Relaxed surfaces of HoGaO3 (Ia-3)

Miller indices refer to the conventional cell with roughly a = 12.5 Å. A slab's termination, or an adsorbate's site, needn't be the most stable one. Unless it was free, the lattice is the bulk crystal's, which may come from another functional.

A (100) slab (32 Ga, 32 Ho and 96 O atoms), relaxed in r2SCAN with the first 64 atoms held:
160
Lattice="12.4536 0 0 0 12.4536 0 0 0 27.7826" pbc="T T F"
O 11.65 2.011 11.95
O 0.804 4.215 11.95
O 7.031 8.238 11.95
O 5.423 10.442 11.95
Ho 0 0 12.297
Ho 6.227 0 12.297
Ga 3.113 1.589 12.297
Ho 9.34 1.6 12.297
Ho 3.113 4.627 12.297
Ga 9.34 4.638 12.297
Ho 0 6.227 12.297
Ho 6.227 6.227 12.297
Ga 3.113 7.816 12.297
Ho 9.34 7.827 12.297
Ho 3.113 10.854 12.297
Ga 9.34 10.865 12.297
O 7.031 2.011 12.644
O 5.423 4.215 12.644
O 11.65 8.238 12.644
O 0.804 10.442 12.644
O 4.215 0.347 13.101
O 8.238 5.88 13.101
O 2.011 6.574 13.101
O 10.442 12.107 13.101
O 2.433 2.776 13.55
O 10.021 3.451 13.55
O 3.794 9.003 13.55
O 8.66 9.678 13.55
Ho 0 3.113 13.897
Ga 6.227 3.113 13.886
Ga 0 9.34 13.886
Ho 6.227 9.34 13.897
O 0.347 0.804 14.308
O 12.107 5.423 14.308
O 5.88 7.031 14.308
O 6.574 11.65 14.308
O 9.003 1.253 14.73
O 3.451 4.974 14.73
O 9.678 7.48 14.73
O 2.776 11.201 14.73
O 4.974 2.433 15.073
O 7.48 3.794 15.073
O 1.253 8.66 15.073
O 11.201 10.021 15.073
Ga 1.589 0 15.41
Ho 4.627 0 15.41
Ga 7.816 0 15.41
Ho 10.854 0 15.41
Ga 3.113 3.113 15.41
Ga 9.34 3.113 15.41
Ho 1.6 6.227 15.41
Ga 4.638 6.227 15.41
Ho 7.827 6.227 15.41
Ga 10.865 6.227 15.41
Ga 3.113 9.34 15.41
Ga 9.34 9.34 15.41
O 11.201 2.433 15.748
O 1.253 3.794 15.748
O 7.48 8.66 15.748
O 4.974 10.021 15.748
O 2.776 1.253 16.091
O 9.678 4.974 16.091
O 3.451 7.48 16.091
O 9.003 11.201 16.091
Ho 0 3.113 7.883
Ho 6.227 9.34 7.883
O 12.153 0.919 7.974
O 0.302 5.308 7.974
O 6.528 7.146 7.974
O 5.925 11.535 7.974
O 3.349 1.221 8.585
O 9.104 5.006 8.584
O 2.878 7.448 8.585
O 9.576 11.232 8.584
O 7.641 2.329 8.874
O 4.813 3.897 8.874
O 11.04 8.556 8.874
O 1.414 10.124 8.874
Ga 10.91 0.019 9.025
Ga 1.544 6.208 9.025
Ga 7.77 6.245 9.025
Ga 4.683 12.435 9.025
Ho 7.821 0.119 9.218
Ho 4.632 6.108 9.218
Ho 10.859 6.346 9.218
Ho 1.595 12.335 9.218
Ga 3.238 3.027 9.351
Ga 9.216 3.2 9.351
Ga 2.989 9.254 9.351
Ga 9.465 9.427 9.351
O 1.299 2.603 9.467
O 11.155 3.624 9.466
O 4.928 8.83 9.467
O 7.525 9.85 9.466
O 9.767 1.255 9.845
O 2.687 4.972 9.846
O 8.914 7.482 9.845
O 3.54 11.199 9.846
O 5.873 0.766 10.233
O 6.58 5.461 10.233
O 0.353 6.993 10.233
O 12.1 11.687 10.233
Ho 6.227 3.113 10.422
Ho 0 9.34 10.422
Ga 0 3.113 10.742
Ga 6.227 9.34 10.742
O 3.829 2.766 11.113
O 8.625 3.461 11.113
O 2.398 8.993 11.113
O 10.056 9.688 11.113
O 1.996 0.372 11.452
O 10.458 5.854 11.452
O 4.231 6.599 11.452
O 8.223 12.081 11.452
O 6.553 0.806 16.605
O 5.897 5.498 16.591
O 12.128 7.033 16.605
O 0.33 11.724 16.591
Ho 6.304 3.155 16.858
Ho 12.377 9.381 16.858
Ga 0.024 3.083 16.97
Ga 6.203 9.31 16.97
O 8.557 2.769 17.222
O 3.895 3.42 17.235
O 10.124 8.995 17.222
O 2.331 9.647 17.235
O 1.99 5.83 17.649
O 4.237 12.056 17.649
O 10.455 0.289 17.74
O 8.225 6.516 17.74
O 11.72 4.345 17.985
O 6.961 10.572 17.985
O 0.854 1.941 18.104
O 5.373 8.168 18.104
Ho 2.989 1.528 18.38
Ho 9.622 4.53 18.402
Ga 3.186 4.697 18.408
Ho 3.238 7.755 18.38
Ho 9.059 10.757 18.402
Ga 3.041 10.924 18.408
Ho 12.421 0.06 18.609
Ga 9.287 1.552 18.56
Ho 12.444 6.213 18.619
Ho 6.26 6.287 18.609
Ga 9.393 7.779 18.56
Ho 6.236 12.44 18.619
O 6.392 4.056 19.038
O 12.289 10.283 19.038
O 4.206 5.983 19.225
O 2.021 12.21 19.225
O 8.238 0.218 19.252
O 10.442 6.445 19.252
O 5.013 1.5 19.56
O 9.883 2.835 19.631
O 1.214 7.726 19.56
O 8.798 9.062 19.631
Ga 5.004 3.253 19.824
O 3.187 3.45 19.803
Ga 1.223 9.479 19.824
O 3.04 9.677 19.803

A (100) slab (32 Ga, 32 Ho and 96 O atoms), relaxed in r2SCAN with the first 64 atoms held:
160
Lattice="12.4536 0 0 0 12.4536 0 0 0 27.4576" pbc="T T F"
O 10.442 0.347 11.504
O 2.011 5.88 11.504
O 8.238 6.574 11.504
O 4.215 12.107 11.504
O 0.804 2.011 11.961
O 11.65 4.215 11.961
O 5.423 8.238 11.961
O 7.031 10.442 11.961
Ho 0 0 12.308
Ho 6.227 0 12.308
Ho 3.113 1.6 12.308
Ga 9.34 1.589 12.308
Ga 3.113 4.638 12.308
Ho 9.34 4.627 12.308
Ho 0 6.227 12.308
Ho 6.227 6.227 12.308
Ho 3.113 7.827 12.308
Ga 9.34 7.816 12.308
Ga 3.113 10.865 12.308
Ho 9.34 10.854 12.308
O 5.423 2.011 12.655
O 7.031 4.215 12.655
O 0.804 8.238 12.655
O 11.65 10.442 12.655
O 8.238 0.347 13.112
O 4.215 5.88 13.112
O 10.442 6.574 13.112
O 2.011 12.107 13.112
O 10.021 2.776 13.561
O 2.433 3.451 13.561
O 8.66 9.003 13.561
O 3.794 9.678 13.561
Ho 0 3.113 13.908
Ga 6.227 3.113 13.897
Ga 0 9.34 13.897
Ho 6.227 9.34 13.908
O 12.107 0.804 14.319
O 0.347 5.423 14.319
O 6.574 7.031 14.319
O 5.88 11.65 14.319
O 3.451 1.253 14.741
O 9.003 4.974 14.741
O 2.776 7.48 14.741
O 9.678 11.201 14.741
O 7.48 2.433 15.084
O 4.974 3.794 15.084
O 11.201 8.66 15.084
O 1.253 10.021 15.084
Ho 1.6 0 15.421
Ga 4.638 0 15.421
Ho 7.827 0 15.421
Ga 10.865 0 15.421
Ga 3.113 3.113 15.421
Ga 9.34 3.113 15.421
Ga 1.589 6.227 15.421
Ho 4.627 6.227 15.421
Ga 7.816 6.227 15.421
Ho 10.854 6.227 15.421
Ga 3.113 9.34 15.421
Ga 9.34 9.34 15.421
O 1.253 2.433 15.759
O 11.201 3.794 15.759
O 4.974 8.66 15.759
O 7.48 10.021 15.759
Ga 6.227 3.113 7.385
Ga 0 9.34 7.385
Ho 0 3.113 7.91
Ho 6.227 9.34 7.91
O 0.271 0.908 7.959
O 12.182 5.319 7.959
O 5.955 7.135 7.959
O 6.498 11.546 7.959
O 9.088 1.249 8.548
O 3.366 4.978 8.548
O 9.593 7.476 8.548
O 2.861 11.204 8.548
O 4.96 2.435 8.799
O 7.494 3.792 8.799
O 1.267 8.662 8.799
O 11.187 10.018 8.799
Ga 1.545 0.02 8.982
Ga 4.682 6.247 8.982
Ga 10.909 6.207 8.982
Ga 7.772 12.434 8.982
Ho 4.653 0.018 9.259
Ga 9.175 3.024 9.324
Ga 3.278 3.202 9.324
Ho 1.574 6.245 9.259
Ho 7.801 6.208 9.259
Ga 9.505 9.251 9.324
Ga 2.949 9.429 9.324
Ho 10.879 12.435 9.259
O 11.156 2.562 9.486
O 1.297 3.664 9.486
O 7.524 8.789 9.486
O 4.93 9.891 9.486
O 2.777 1.29 9.626
O 9.677 4.936 9.626
O 3.45 7.517 9.626
O 9.003 11.163 9.626
O 6.59 0.752 10.209
O 5.863 5.474 10.209
O 12.09 6.979 10.209
O 0.363 11.701 10.209
Ho 6.227 3.113 10.706
Ho 0 9.34 10.706
Ga 0 3.113 10.78
Ga 6.227 9.34 10.78
O 8.606 2.769 11.076
O 3.848 3.458 11.076
O 10.074 8.996 11.076
O 2.379 9.685 11.076
O 9.644 1.246 15.995
O 2.809 4.981 15.995
O 9.036 7.473 15.995
O 3.417 11.208 15.995
O 5.865 0.728 16.57
O 6.588 5.499 16.57
O 0.362 6.955 16.57
O 12.092 11.726 16.57
Ga 0 3.113 17.006
Ga 6.227 9.34 17.006
Ho 6.227 3.113 17.142
Ho 0 9.34 17.142
O 3.829 2.727 17.159
O 8.624 3.5 17.159
O 2.397 8.954 17.159
O 10.056 9.727 17.159
O 1.913 0.429 17.623
O 10.541 5.798 17.623
O 4.314 6.656 17.623
O 8.139 12.025 17.623
O 11.573 1.925 18.033
O 0.881 4.302 18.033
O 7.108 8.152 18.033
O 5.346 10.528 18.033
Ho 9.334 1.59 18.359
Ho 3.12 4.637 18.359
Ho 9.346 7.816 18.359
Ho 3.107 10.864 18.359
Ga 3.091 1.599 18.454
Ga 9.362 4.628 18.454
Ga 3.135 7.826 18.454
Ga 9.318 10.855 18.454
Ho 6.187 0.011 18.621
Ho 0.04 6.237 18.621
Ho 6.267 6.216 18.621
Ho 12.414 12.443 18.621
O 7.152 1.9 18.767
O 5.302 4.327 18.767
O 11.528 8.127 18.767
O 0.925 10.554 18.767
O 4.119 0.275 19.169
O 8.335 5.952 19.169
O 2.108 6.502 19.169
O 10.345 12.179 19.169
O 2.429 2.889 19.554
O 10.025 3.338 19.554
O 3.798 9.116 19.554
O 8.655 9.564 19.554

A (110) slab (32 Ga, 32 Ho and 96 O atoms), relaxed in r2SCAN with the first 93 atoms held:
160
Lattice="10.7852 0 0 -3.5951 10.1684 0 0 0 33.7855" pbc="T T F"
O 4.517 7.832 11.944
O -0.497 8.962 12.073
O 2.284 1.365 12.186
Ho 4.469 0.653 12.609
O 5.364 2.848 12.564
Ga 8.07 5.733 12.617
Ga 4.475 4.462 12.663
O 7.055 7.285 12.664
Ho -2.721 9.55 12.671
O 0.136 3.304 12.906
O -0.897 5.797 12.927
O 1.826 6.76 12.887
O 2.674 4.201 13.021
O 6.693 0.43 13.418
O 5.879 9.561 13.498
Ga 1.798 2.542 13.741
Ho 7.19 2.542 13.741
Ho 0 7.626 13.741
Ga 5.393 7.626 13.741
O 4.906 5.692 13.983
O 7.687 4.654 14.064
O 0.921 0.883 14.461
O 3.46 1.78 14.575
O -1.826 8.492 14.594
O 0.897 9.455 14.555
Ga 9.905 0.622 14.819
Ho 2.721 5.702 14.811
O 3.731 7.968 14.818
O 9.016 2.236 14.918
Ho -0.874 4.431 14.872
Ga 2.715 9.52 14.864
O 1.311 3.72 15.295
O 0.497 6.29 15.408
O 6.269 7.42 15.538
O 6.293 2.752 15.732
Ho 2.721 0.035 15.942
Ga 4.475 2.516 15.942
Ho 6.316 5.119 15.942
Ga 8.07 7.6 15.942
O 4.092 4.308 16.153
O 8.501 5.841 16.347
O 9.36 0.023 16.476
O 3.07 10.102 16.59
Ga 0.88 3.191 17.02
O 2.698 6.704 16.967
Ho 4.469 8.279 17.012
Ho 8.064 1.924 17.074
O -0.921 3.631 17.067
Ga 0.88 7.004 17.066
O 4.12 1.313 17.309
O 1.425 1.456 17.33
O -2.17 8.736 17.29
O 0.525 8.789 17.424
O 5.421 6.257 17.821
O 7.326 3.981 17.901
Ho 0 0 18.144
Ga 5.393 0 18.144
Ga -1.798 5.084 18.144
Ho 3.595 5.084 18.144
O -0.136 6.188 18.386
O 1.769 3.912 18.467
O 6.665 1.379 18.864
O 9.36 1.433 18.997
O 5.765 8.713 18.958
O 3.07 8.855 18.978
Ga 6.31 3.164 19.222
O 8.112 6.537 19.221
Ho -0.874 8.244 19.214
Ho 2.721 1.889 19.275
O 4.492 3.465 19.321
Ga 6.31 6.978 19.267
O 4.12 0.066 19.698
O -2.17 10.145 19.811
O -1.311 4.327 19.941
O 3.098 5.86 20.135
Ga -0.88 2.568 20.345
Ho 0.874 5.049 20.345
Ga 2.715 7.653 20.345
Ho 4.469 10.133 20.345
O 0.897 7.417 20.556
O 0.921 2.748 20.75
O 6.693 3.878 20.879
O 5.879 6.449 20.993
Ga 4.475 0.649 21.423
Ho 8.064 5.737 21.415
O -1.826 7.933 21.37
O 3.46 2.2 21.47
Ho 4.469 4.466 21.477
Ga -2.715 9.546 21.469
O 6.293 0.713 21.733
O 9.016 1.676 21.693
O 3.731 8.388 21.712
O 6.269 9.285 21.827
O 1.961 5.033 7.694
O 9.834 1.573 7.985
O -0.678 5.171 8.039
O 2.5 8.716 8.145
Ho 0.706 3.399 8.354
Ho 0.856 6.767 8.418
Ga 8.19 1.942 8.512
O 5.027 6.723 8.584
Ga 4.132 8.258 8.595
O 4.843 3.295 8.679
O 7.787 3.629 8.885
O 1.646 1.39 9.002
Ho 3.703 4.956 8.971
O 0.134 8.89 9.086
Ho 0.07 0.019 9.214
O 6.941 0.992 9.433
Ga -1.73 4.923 9.532
Ga 1.685 9.945 9.454
O 5.313 9.141 9.653
O 2.297 6.492 10.126
O 2.201 3.708 10.178
Ho 6.082 3.098 10.264
O -0.474 3.676 10.272
O -0.433 6.423 10.27
O -2.729 8.465 10.333
O 4.435 1.226 10.433
Ga 2.704 1.938 10.391
Ga -0.896 8.202 10.437
Ho 6.146 6.974 10.563
O 7.724 5.349 10.822
O 4.952 5.081 10.98
O 10.36 0.691 11.215
O 2.336 9.336 11.157
Ga 2.734 7.569 11.529
Ga -0.823 2.459 11.603
Ho 0.982 5.016 11.564
Ho 4.474 10.139 11.57
O 8.154 2.225 11.778
O -0.463 5.46 22.233
O 2.276 4.516 22.395
Ga 5.423 7.694 22.534
Ga 1.761 2.49 22.609
Ho 7.239 2.458 22.644
Ho -0.033 7.601 22.701
O 1.286 0.592 22.768
O 0.402 9.703 22.782
O 4.549 5.934 23.281
O 7.107 6.939 23.276
Ga -0.842 4.13 23.378
O 8.15 4.364 23.448
Ga 2.753 5.949 23.407
O 5.438 3.413 23.636
O 0.111 2.728 23.715
Ho 9.769 0.395 23.763
Ho 2.895 9.522 23.751
O 1.87 7.369 23.877
O 4.907 8.725 24.03
O 7.742 1.118 24.177
O 2.734 2.26 24.279
Ga 4.509 2.122 24.439
Ho 6.413 5.353 24.513
O -1.158 7.954 24.48
Ho -1.055 10.156 24.528
Ga 7.838 7.821 24.966
O 4.842 0.522 25.098
O -3.154 9.642 25.136
O 7.214 6.493 26.006

A (100) slab (32 Ga, 32 Ho and 96 O atoms), relaxed in r2SCAN with the first 72 atoms held:
160
Lattice="12.4536 0 0 0 12.4536 0 0 0 27.7826" pbc="T T F"
O 2.011 0.347 11.493
O 10.442 5.88 11.493
O 4.215 6.574 11.493
O 8.238 12.107 11.493
O 11.65 2.011 11.95
O 0.804 4.215 11.95
O 7.031 8.238 11.95
O 5.423 10.442 11.95
Ho 0 0 12.297
Ho 6.227 0 12.297
Ga 3.113 1.589 12.297
Ho 9.34 1.6 12.297
Ho 3.113 4.627 12.297
Ga 9.34 4.638 12.297
Ho 0 6.227 12.297
Ho 6.227 6.227 12.297
Ga 3.113 7.816 12.297
Ho 9.34 7.827 12.297
Ho 3.113 10.854 12.297
Ga 9.34 10.865 12.297
O 7.031 2.011 12.644
O 5.423 4.215 12.644
O 11.65 8.238 12.644
O 0.804 10.442 12.644
O 4.215 0.347 13.101
O 8.238 5.88 13.101
O 2.011 6.574 13.101
O 10.442 12.107 13.101
O 2.433 2.776 13.55
O 10.021 3.451 13.55
O 3.794 9.003 13.55
O 8.66 9.678 13.55
Ho 0 3.113 13.897
Ga 6.227 3.113 13.886
Ga 0 9.34 13.886
Ho 6.227 9.34 13.897
O 0.347 0.804 14.308
O 12.107 5.423 14.308
O 5.88 7.031 14.308
O 6.574 11.65 14.308
O 9.003 1.253 14.73
O 3.451 4.974 14.73
O 9.678 7.48 14.73
O 2.776 11.201 14.73
O 4.974 2.433 15.073
O 7.48 3.794 15.073
O 1.253 8.66 15.073
O 11.201 10.021 15.073
Ga 1.589 0 15.41
Ho 4.627 0 15.41
Ga 7.816 0 15.41
Ho 10.854 0 15.41
Ga 3.113 3.113 15.41
Ga 9.34 3.113 15.41
Ho 1.6 6.227 15.41
Ga 4.638 6.227 15.41
Ho 7.827 6.227 15.41
Ga 10.865 6.227 15.41
Ga 3.113 9.34 15.41
Ga 9.34 9.34 15.41
O 11.201 2.433 15.748
O 1.253 3.794 15.748
O 7.48 8.66 15.748
O 4.974 10.021 15.748
O 2.776 1.253 16.091
O 9.678 4.974 16.091
O 3.451 7.48 16.091
O 9.003 11.201 16.091
O 6.574 0.804 16.512
O 5.88 5.423 16.512
O 12.107 7.031 16.512
O 0.347 11.65 16.512
Ho 0 3.113 7.889
Ho 6.227 9.34 7.889
O 12.156 0.919 7.972
O 0.299 5.307 7.971
O 6.525 7.146 7.972
O 5.928 11.534 7.971
O 3.351 1.221 8.588
O 9.103 5.006 8.587
O 2.876 7.448 8.588
O 9.578 11.233 8.587
O 7.639 2.328 8.877
O 4.814 3.899 8.877
O 11.041 8.555 8.877
O 1.413 10.126 8.877
Ga 10.914 0.019 9.021
Ga 1.539 6.208 9.021
Ga 7.766 6.245 9.021
Ga 4.687 12.435 9.021
Ho 7.826 0.121 9.227
Ho 4.627 6.106 9.227
Ho 10.854 6.348 9.227
Ho 1.599 12.333 9.227
Ga 3.239 3.027 9.35
Ga 9.215 3.2 9.35
Ga 2.988 9.254 9.35
Ga 9.466 9.427 9.35
O 1.298 2.595 9.473
O 11.156 3.632 9.473
O 4.929 8.821 9.473
O 7.525 9.859 9.473
O 9.769 1.256 9.837
O 2.685 4.971 9.839
O 8.911 7.483 9.837
O 3.542 11.197 9.839
O 5.878 0.763 10.232
O 6.576 5.464 10.232
O 0.349 6.99 10.232
O 12.104 11.691 10.232
Ho 6.227 3.113 10.428
Ho 0 9.34 10.428
Ga 0 3.114 10.745
Ga 6.227 9.34 10.745
O 3.829 2.763 11.111
O 8.625 3.464 11.11
O 2.398 8.99 11.111
O 10.056 9.691 11.11
Ho 6.303 3.145 16.839
Ho 12.378 9.371 16.839
Ga 0.024 3.083 16.967
Ga 6.203 9.31 16.967
O 8.557 2.759 17.223
O 3.883 3.414 17.239
O 10.123 8.986 17.223
O 2.344 9.641 17.239
O 1.974 5.83 17.645
O 4.253 12.057 17.645
O 10.474 0.284 17.727
O 8.206 6.51 17.727
O 11.724 4.347 17.986
O 6.957 10.574 17.986
O 0.855 1.921 18.082
O 5.372 8.148 18.082
Ho 2.992 1.52 18.375
Ho 9.618 4.522 18.399
Ga 3.156 4.684 18.406
Ho 3.235 7.747 18.375
Ho 9.063 10.749 18.399
Ga 3.071 10.911 18.406
Ho 6.264 0.013 18.566
Ho 12.444 0.023 18.555
Ga 9.311 1.55 18.552
Ho 6.237 6.25 18.555
Ho 12.417 6.24 18.566
Ga 9.37 7.777 18.552
O 6.394 4.046 19.021
O 12.286 10.273 19.021
O 8.255 0.217 19.232
O 4.195 5.964 19.208
O 10.425 6.444 19.232
O 2.032 12.191 19.208
O 5.028 1.502 19.526
O 1.199 7.729 19.526
O 9.894 2.833 19.628
O 8.787 9.059 19.628
Ga 4.999 3.253 19.804
O 3.181 3.437 19.803
Ga 1.227 9.48 19.804
O 3.046 9.664 19.803

A (100) slab (32 Ga, 32 Ho and 96 O atoms), relaxed in r2SCAN with the first 82 atoms held:
160
Lattice="12.4536 0 0 0 12.4536 0 0 0 27.7826" pbc="T T F"
Ga 4.999 3.253 6.728
O 3.181 3.437 6.729
Ga 1.227 9.48 6.728
O 3.046 9.664 6.729
O 9.894 2.833 6.905
O 8.787 9.059 6.905
O 5.028 1.502 7.006
O 1.199 7.729 7.006
O 8.255 0.217 7.3
O 4.195 5.964 7.325
O 10.425 6.444 7.3
O 2.032 12.191 7.325
O 6.394 4.046 7.511
O 12.286 10.273 7.511
Ho 6.264 0.013 7.967
Ho 12.444 0.023 7.977
Ga 9.311 1.55 7.981
Ho 6.237 6.25 7.977
Ho 12.417 6.24 7.967
Ga 9.37 7.777 7.981
Ho 9.618 4.522 8.133
Ga 3.156 4.684 8.127
Ho 9.063 10.749 8.133
Ga 3.071 10.911 8.127
Ho 2.992 1.52 8.158
Ho 3.235 7.747 8.158
O 0.855 1.921 8.451
O 11.724 4.347 8.546
O 5.372 8.148 8.451
O 6.957 10.574 8.546
O 10.474 0.284 8.806
O 8.206 6.51 8.806
O 1.974 5.83 8.888
O 4.253 12.057 8.888
O 8.557 2.759 9.31
O 3.883 3.414 9.294
O 10.123 8.986 9.31
O 2.344 9.641 9.294
Ga 0.024 3.083 9.565
Ga 6.203 9.31 9.565
Ho 6.303 3.145 9.694
Ho 12.378 9.371 9.694
O 6.574 0.804 10.02
O 5.88 5.423 10.02
O 12.107 7.031 10.02
O 0.347 11.65 10.02
O 2.776 1.253 10.442
O 9.678 4.974 10.442
O 3.451 7.48 10.442
O 9.003 11.201 10.442
O 11.201 2.433 10.785
O 1.253 3.794 10.785
O 7.48 8.66 10.785
O 4.974 10.021 10.785
Ga 1.589 0 11.122
Ho 4.627 0 11.122
Ga 7.816 0 11.122
Ho 10.854 0 11.122
Ga 3.113 3.113 11.122
Ga 9.34 3.113 11.122
Ho 1.6 6.227 11.122
Ga 4.638 6.227 11.122
Ho 7.827 6.227 11.122
Ga 10.865 6.227 11.122
Ga 3.113 9.34 11.122
Ga 9.34 9.34 11.122
O 4.974 2.433 11.46
O 7.48 3.794 11.46
O 1.253 8.66 11.46
O 11.201 10.021 11.46
O 9.003 1.253 11.803
O 3.451 4.974 11.803
O 9.678 7.48 11.803
O 2.776 11.201 11.803
O 0.347 0.804 12.224
O 12.107 5.423 12.224
O 5.88 7.031 12.224
O 6.574 11.65 12.224
Ho 0 3.113 12.636
Ga 6.227 3.113 12.647
Ga 0 9.34 12.647
Ho 6.227 9.34 12.636
O 2.415 2.771 12.964
O 10.038 3.451 12.963
O 3.812 8.998 12.964
O 8.643 9.677 12.963
O 4.162 0.31 13.414
O 8.288 5.908 13.41
O 2.065 6.537 13.414
O 10.393 12.135 13.41
O 7.032 1.998 13.874
O 5.424 4.23 13.874
O 11.649 8.225 13.874
O 0.803 10.457 13.874
Ga 3.047 1.542 14.18
Ho 9.301 1.611 14.194
Ho 3.153 4.612 14.202
Ga 9.407 4.682 14.178
Ga 3.18 7.769 14.18
Ho 9.38 7.838 14.194
Ho 3.074 10.839 14.202
Ga 9.273 10.908 14.178
Ho 6.159 0.05 14.254
Ho 6.295 6.177 14.258
Ho 0.068 6.277 14.254
Ho 12.386 12.404 14.258
O 11.656 2.007 14.562
O 0.794 4.218 14.562
O 7.024 8.234 14.562
O 5.432 10.445 14.562
O 1.946 0.348 15.063
O 10.506 5.878 15.061
O 4.281 6.575 15.063
O 8.175 12.105 15.061
O 3.807 2.716 15.369
O 8.65 3.506 15.368
O 2.42 8.943 15.369
O 10.03 9.733 15.368
Ga -0.001 3.112 15.765
Ga 6.227 9.339 15.765
Ho 6.227 3.112 16.12
Ho 0 9.339 16.12
O 5.864 0.785 16.314
O 6.591 5.437 16.314
O 0.363 7.012 16.314
O 12.089 11.664 16.314
O 9.766 1.253 16.66
O 2.689 4.969 16.653
O 8.915 7.48 16.66
O 3.538 11.196 16.653
O 1.294 2.597 17.045
O 11.159 3.628 17.046
O 4.933 8.824 17.045
O 7.521 9.854 17.046
Ga 3.225 3.005 17.132
Ga 9.229 3.217 17.131
Ga 3.002 9.232 17.132
Ga 9.452 9.443 17.131
Ho 7.824 0.125 17.292
Ho 4.632 6.098 17.295
Ho 10.856 6.352 17.292
Ho 1.595 12.325 17.295
Ga 10.899 0.024 17.505
Ga 1.555 6.197 17.501
Ga 7.781 6.251 17.505
Ga 4.672 12.424 17.501
O 7.657 2.346 17.624
O 4.796 3.876 17.626
O 11.023 8.573 17.624
O 1.431 10.103 17.626
O 3.336 1.209 17.932
O 9.117 5.012 17.933
O 2.891 7.436 17.932
O 9.563 11.239 17.933
O 12.148 0.917 18.547
O 0.312 5.302 18.547
O 6.533 7.144 18.547
O 5.915 11.529 18.547
Ho 0 3.112 18.631
Ho 6.227 9.339 18.631

A (100) slab with OH added as an adsorbate (32 Ga, 1 H, 32 Ho and 97 O atoms, net moment 1 μB), relaxed in r2SCAN with the first 82 atoms held:
162
Lattice="12.4536 0 0 0 12.4536 0 0 0 27.7826" pbc="T T F"
Ho 0 3.113 6.639
Ho 6.227 9.34 6.639
O 12.156 0.919 6.722
O 0.299 5.307 6.721
O 6.525 7.146 6.722
O 5.928 11.534 6.721
O 3.351 1.221 7.338
O 9.103 5.006 7.337
O 2.876 7.448 7.338
O 9.578 11.233 7.337
O 7.639 2.328 7.627
O 4.814 3.899 7.627
O 11.041 8.555 7.627
O 1.413 10.126 7.627
Ga 10.914 0.019 7.771
Ga 1.539 6.208 7.771
Ga 7.766 6.245 7.771
Ga 4.687 12.435 7.771
Ho 7.826 0.121 7.977
Ho 4.627 6.106 7.977
Ho 10.854 6.348 7.977
Ho 1.599 12.333 7.977
Ga 3.239 3.027 8.1
Ga 9.215 3.2 8.1
Ga 2.988 9.254 8.1
Ga 9.466 9.427 8.1
O 1.298 2.595 8.223
O 11.156 3.632 8.223
O 4.929 8.821 8.223
O 7.525 9.859 8.223
O 9.769 1.256 8.587
O 2.685 4.971 8.589
O 8.911 7.483 8.587
O 3.542 11.197 8.589
O 5.878 0.763 8.982
O 6.576 5.464 8.982
O 0.349 6.99 8.982
O 12.104 11.691 8.982
Ho 6.227 3.113 9.178
Ho 0 9.34 9.178
Ga 0 3.114 9.495
Ga 6.227 9.34 9.495
O 3.829 2.763 9.861
O 8.625 3.464 9.86
O 2.398 8.99 9.861
O 10.056 9.691 9.86
O 2.011 0.347 10.243
O 10.442 5.88 10.243
O 4.215 6.574 10.243
O 8.238 12.107 10.243
O 11.65 2.011 10.7
O 0.804 4.215 10.7
O 7.031 8.238 10.7
O 5.423 10.442 10.7
Ho 0 0 11.047
Ho 6.227 0 11.047
Ga 3.113 1.589 11.047
Ho 9.34 1.6 11.047
Ho 3.113 4.627 11.047
Ga 9.34 4.638 11.047
Ho 0 6.227 11.047
Ho 6.227 6.227 11.047
Ga 3.113 7.816 11.047
Ho 9.34 7.827 11.047
Ho 3.113 10.854 11.047
Ga 9.34 10.865 11.047
O 7.031 2.011 11.394
O 5.423 4.215 11.394
O 11.65 8.238 11.394
O 0.804 10.442 11.394
O 4.215 0.347 11.851
O 8.238 5.88 11.851
O 2.011 6.574 11.851
O 10.442 12.107 11.851
O 2.433 2.776 12.3
O 10.021 3.451 12.3
O 3.794 9.003 12.3
O 8.66 9.678 12.3
Ho 0 3.113 12.647
Ga 6.227 3.113 12.636
Ga 0 9.34 12.636
Ho 6.227 9.34 12.647
O 0.355 0.805 13.062
O 12.098 5.469 13.089
O 5.871 7.033 13.056
O 6.577 11.657 13.068
O 8.974 1.26 13.497
O 3.48 4.982 13.457
O 9.721 7.505 13.516
O 2.739 11.19 13.493
O 5.013 2.385 13.82
O 7.448 3.842 13.841
O 1.2 8.613 13.839
O 11.252 10.094 13.821
Ga 3.156 3.115 14.106
Ga 9.299 3.117 14.128
Ga 3.073 9.325 14.129
Ga 9.352 9.355 14.148
Ga 1.582 0.007 14.183
Ga 7.795 0.003 14.208
Ho 10.864 0.053 14.188
Ho 1.585 6.149 14.191
Ga 4.655 6.224 14.187
Ho 7.809 6.29 14.19
Ga 10.896 6.269 14.243
Ho 4.663 12.404 14.179
O 11.183 2.436 14.491
O 1.242 3.767 14.463
O 7.478 8.675 14.492
O 4.932 9.987 14.451
O 2.831 1.233 14.794
O 9.66 4.995 14.81
O 3.399 7.451 14.81
O 9.048 11.214 14.773
O 6.584 0.766 15.378
O 5.904 5.566 15.386
O 0.348 11.748 15.381
O 12.141 6.971 15.463
Ho 12.397 9.391 15.613
Ga 0.007 3.087 15.713
Ho 6.214 3.127 15.726
Ga 6.184 9.356 15.699
O 3.852 3.513 15.872
O 8.591 2.778 15.991
O 10.153 9.028 15.968
O 2.316 9.659 15.984
O 10.52 0.325 16.503
O 1.97 5.739 16.465
O 8.244 6.614 16.471
O 4.294 12.006 16.453
O 7.04 10.615 16.652
O 0.925 2.002 16.836
O 11.519 4.179 16.841
O 5.309 8.278 16.857
Ho 3.118 1.616 17.066
Ho 9.384 4.671 17.056
Ho 3.188 7.745 17.098
Ho 9.117 10.793 17.121
Ga 9.311 1.545 17.19
Ga 3.271 4.67 17.213
Ga 3.032 10.921 17.178
Ga 9.439 7.84 17.317
Ho 0.072 0.103 17.374
Ho 12.438 6.072 17.432
Ho 6.256 6.393 17.384
Ho 6.264 12.442 17.398
O 5.376 1.915 17.544
O 6.677 4.268 17.778
O 12.287 10.345 17.81
O 8.298 0.286 18.021
O 4.222 6.04 17.967
O 10.416 6.435 17.977
O 2.114 12.294 17.978
O 1.108 7.718 18.241
O 10.027 2.836 18.37
O 8.854 9.13 18.386
O 3.44 3.388 18.524
Ga 1.169 9.455 18.583
O 2.974 9.657 18.567
Ga 5.336 3.327 18.77
O 5.75 3.045 20.486
H 6.686 3.178 20.652
